Relaxed structures from a DFT study of the aqueous half-reaction [MoOCl2(H2O)3] + H⁺ + e⁻ ⇌ [MoCl2(OH)(H2O)3]

They can include metastable forms and fragments. Learned potentials proposed many of the starting structures.

A dissolved species (2 Cl, 7 H, 1 Mo and 4 O atoms, quartet), relaxed in B3LYP-D4 in a continuum of water:
14
pbc="F F F"
Mo -0.073 0.095 0.314
Cl 1.678 1.449 -0.743
Cl -1.75 -1.467 1.199
O 1.453 -1.4 0.797
O -1.615 1.552 -0.191
O 0.161 1.012 2.096
O -0.425 -0.848 -1.693
H -1.539 2.413 0.257
H 2.303 -1.315 0.331
H -0.812 -1.739 -1.708
H 0.842 1.701 2.077
H 1.195 -2.334 0.713
H -1.739 1.75 -1.135
H 0.321 -0.87 -2.315

A dissolved species (2 Cl, 7 H, 1 Mo and 4 O atoms, quartet), relaxed in B3LYP-D4 in a continuum of water:
14
pbc="F F F"
Mo -0.022 -0.125 -0.313
Cl 1.93 1.333 -0.044
Cl -1.959 -1.638 -0.316
O -0.716 0.571 1.706
O 1.131 -1.743 0.608
O 0.532 -0.68 -2.171
O -1.201 1.489 -1.184
H -1.238 -0.05 2.241
H -0.044 0.939 2.303
H 1.833 -1.484 1.229
H 0.615 -2.433 1.059
H 1.368 -0.275 -2.449
H -0.889 1.821 -2.044
H -1.34 2.274 -0.626

A dissolved species (2 Cl, 7 H, 1 Mo and 4 O atoms, quartet), relaxed in B3LYP-D4 in a continuum of water:
14
pbc="F F F"
Mo 0.106 0.682 -0.2
Cl -0.374 2.325 1.532
Cl 1.954 1.894 -1.222
O 1.613 -0.346 1.117
O -1.449 -0.585 0.738
O 0.425 -1.01 -1.594
O -1.266 1.358 -1.519
H 2.403 0.157 1.379
H -2.166 1.372 -1.159
H -0.36 -1.282 -2.099
H -1.602 -0.459 1.69
H 0.792 -1.823 -1.208
H 1.269 -0.739 1.936
H -1.345 -1.543 0.609

A dissolved species (2 Cl, 7 H, 1 Mo and 4 O atoms, quartet), relaxed in B3LYP-D4 in a continuum of water:
14
pbc="F F F"
Mo -0.348 -0.158 -0.473
Cl -1.721 -2.025 0.447
Cl -1.207 -0.329 -2.743
O -1.917 1.277 0.035
O 1.259 -1.571 -0.902
O 0.407 0.061 1.592
O 0.887 1.365 -1.015
H -2.166 1.319 0.974
H 1.321 0.38 1.693
H 1.388 1.743 -0.275
H 2.147 -1.176 -0.939
H -1.716 2.193 -0.225
H 1.333 -2.351 -0.325
H 0.333 -0.727 2.157

A dissolved species (2 Cl, 7 H, 1 Mo and 4 O atoms, quartet), relaxed in B3LYP-D4 in a continuum of water:
14
pbc="F F F"
Mo -0.009 -0.118 -0.312
Cl 1.941 1.34 -0.034
Cl -1.949 -1.63 -0.332
O -0.716 0.573 1.706
O 1.144 -1.734 0.61
O 0.556 -0.668 -2.168
O -1.186 1.496 -1.189
H -1.339 -0.002 2.181
H -0.039 0.825 2.356
H 1.79 -1.479 1.291
H 0.63 -2.467 0.99
H 1.389 -0.254 -2.442
H -0.858 1.848 -2.035
H -1.354 2.269 -0.623

A dissolved species (2 Cl, 7 H, 1 Mo and 4 O atoms, quartet), relaxed in B3LYP-D4 in a continuum of water:
14
pbc="F F F"
Mo -0.032 -0.13 -0.306
Cl 1.928 1.321 -0.061
Cl -1.974 -1.635 -0.284
O -0.705 0.576 1.716
O 1.129 -1.745 0.608
O 0.503 -0.692 -2.168
O -1.214 1.484 -1.176
H -1.198 -0.051 2.272
H -0.032 0.972 2.294
H 1.879 -1.477 1.166
H 0.63 -2.401 1.123
H 1.331 -0.281 -2.46
H -0.946 1.761 -2.069
H -1.299 2.3 -0.655

A dissolved species with 12 outer waters (2 Cl, 31 H, 1 Mo and 16 O atoms, quartet), relaxed in B3LYP-D4 in a continuum of water:
50
pbc="F F F"
Mo -0.158 0.374 -0.697
Cl 1.974 1.429 -1.371
Cl -2.277 -0.705 0
O -0.325 1.944 0.838
O 0.83 -0.797 0.798
O 0.055 -1.039 -2.2
O -1.23 1.623 -2.092
H -0.995 1.833 1.565
H 0.534 2.174 1.297
H 1.686 -0.526 1.227
H 0.764 -1.792 0.822
H 0.491 -0.655 -2.977
H -1.913 1.187 -2.678
H -1.666 2.401 -1.646
O 0.72 -3.454 0.789
H -0.195 -3.772 0.803
H 1.006 -3.518 -0.159
O -2.182 -2.118 -3.133
H -2.692 -2.356 -2.344
H -1.325 -1.749 -2.765
O 1.976 2.488 2.072
H 1.844 2.713 3.005
H 2.448 1.621 2.081
O 3.077 -0.042 2.025
H 3.864 -0.366 1.505
H 3.152 -0.45 2.901
O -2.137 1.681 2.817
H -2.005 0.734 3.076
H -1.937 2.208 3.606
O -4.081 2.609 1.048
H -4.643 3.256 1.5
H -3.478 2.263 1.745
O -2.975 0.426 -3.72
H -2.792 -0.535 -3.55
H -3.892 0.566 -3.439
O -1.666 -0.997 3.094
H -1.792 -1.082 2.124
H -0.711 -1.115 3.22
O 3.677 -1.283 -1.794
H 3.016 -2.013 -1.781
H 3.136 -0.468 -1.743
O -2.102 3.662 -0.584
H -1.351 3.4 -0.017
H -2.884 3.354 -0.066
O 5.096 -0.94 0.494
H 5.444 -1.789 0.806
H 4.611 -1.148 -0.348
O 1.576 -3.122 -1.742
H 1.478 -3.761 -2.463
H 0.949 -2.358 -1.952

A dissolved species with 12 outer waters (2 Cl, 31 H, 1 Mo and 16 O atoms, quartet), relaxed in B3LYP-D4 in a continuum of water:
50
pbc="F F F"
Mo -0.919 0.845 -0.798
Cl 0.321 2.988 -0.755
Cl -2.121 -1.313 -0.765
O -1.229 1.043 1.392
O 0.919 -0.201 -0.431
O -0.643 0.728 -2.844
O -2.797 1.865 -1.122
H -1.391 0.179 1.865
H -0.459 1.471 1.85
H 1.785 0.293 -0.472
H 0.965 -0.757 0.409
H 0.187 1.152 -3.111
H -2.867 2.289 -2.016
H -3.038 2.505 -0.404
O 1.269 -3.963 0.071
H 1.323 -3.493 -0.796
H 2.084 -4.483 0.13
O 3.377 0.808 -0.298
H 3.369 0.681 0.688
H 3.497 1.758 -0.445
O -2.559 2.391 -3.739
H -2.153 3.227 -4.011
H -1.794 1.776 -3.552
O 1.431 -2.323 -2.142
H 0.813 -2.236 -2.907
H 1.199 -1.551 -1.578
O 2.925 0.318 2.34
H 2.276 1.049 2.438
H 2.365 -0.476 2.206
O 1.104 -1.751 1.688
H 1.191 -2.612 1.207
H 0.195 -1.736 2.066
O 0.971 2.327 2.29
H 1.029 2.794 1.431
H 0.871 3.02 2.961
O -3.183 3.089 1.233
H -2.523 2.419 1.514
H -2.746 3.944 1.371
O -0.442 -1.654 -4.054
H -0.556 -0.759 -3.619
H -0.089 -1.461 -4.935
O -1.55 -1.41 2.367
H -2.138 -1.663 3.122
H -1.973 -1.74 1.551
O -3.154 -2.101 4.467
H -2.652 -2.46 5.216
H -3.631 -1.34 4.836
O 4.062 -1.26 -2.147
H 3.184 -1.683 -2.254
H 3.897 -0.533 -1.513
